Crystal record: Y3TiN (Pm-3m)

Y3TiN was modelled from La3GeN (Pm-3m; itself a constructed crystal) by replacing La by Y, then replacing Ge by Ti.

We optimised the atoms and lattice with plane-wave PBEsol in GPAW, keeping the symmetry. We then ran LDA (Quantum ESPRESSO) on the result. For comparison we relaxed it with the machine-learned potential PET-OMat-S.

Computing times, on virtual CPUs of a shared AMD EPYC server
Method | k-points | One run
PBEsol (GPAW) | 8×8×8 | 3.6 min on 6 CPUs
LDA (Quantum ESPRESSO) | 8×8×8 | not given
PET-OMat-S | n/a | under 1 s on 1 CPU
One run is the wall time to compute the 5-atom cell from scratch, at fixed geometry with those k-points, plus any analysis of its bands, orbitals and charges, which differs between methods.

The density of states is a broadened average over interpolated bands, and can be 20% or more from the value at the Fermi level itself. Bulk Y3TiN was computed with parallel spins. At its relaxed geometry under PBEsol, one antiparallel start ends about 15 meV per magnetic atom higher, and no other order was tried. A review of the runs doubts the volume per atom, density of states, spin moment per atom and formation energy from LDA (PySCF), as the run may have ended in a false, metastable or unconverged electronic or spin state.

data_Y3TiN
_symmetry_space_group_name_H-M 'Pm-3m'
_symmetry_Int_Tables_number 221
_cell_length_a 4.777
_cell_length_b 4.777
_cell_length_c 4.777
_cell_angle_alpha 90
_cell_angle_beta 90
_cell_angle_gamma 90
loop_
_atom_site_label
_atom_site_fract_x
_atom_site_fract_y
_atom_site_fract_z
N1 0.5 0.5 0.5
Ti1 0 0 0
Y1 0 0.5 0.5

Property | PBEsol | PET-OMat-S | LDA
Formation energy (eV/atom) | −0.526 | −0.488 | n/a
Spin moment per atom (μB) | 0.52 | n/a | 0.27
Volume per atom (Å³) | 21.81 | 22.53 | n/a
Bulk modulus (GPa) | n/a | 73 | n/a
Density of states at E_F (states/eV per atom) | 1.26 | n/a | 1.51

It has no band gap in PBEsol, and the states at the Fermi level are mainly Ti d and Y d. In VASP, PBEsol converged to another spin state. Local-orbital LDA in the program PySCF disagrees on the spin moment per atom, giving 0.00 μB. The hybrid HSE06 in the program VASP has no result, as it failed a test of convergence.

At 0 K, PET-OMat-S finds no imaginary vibration in a supercell of 40 atoms.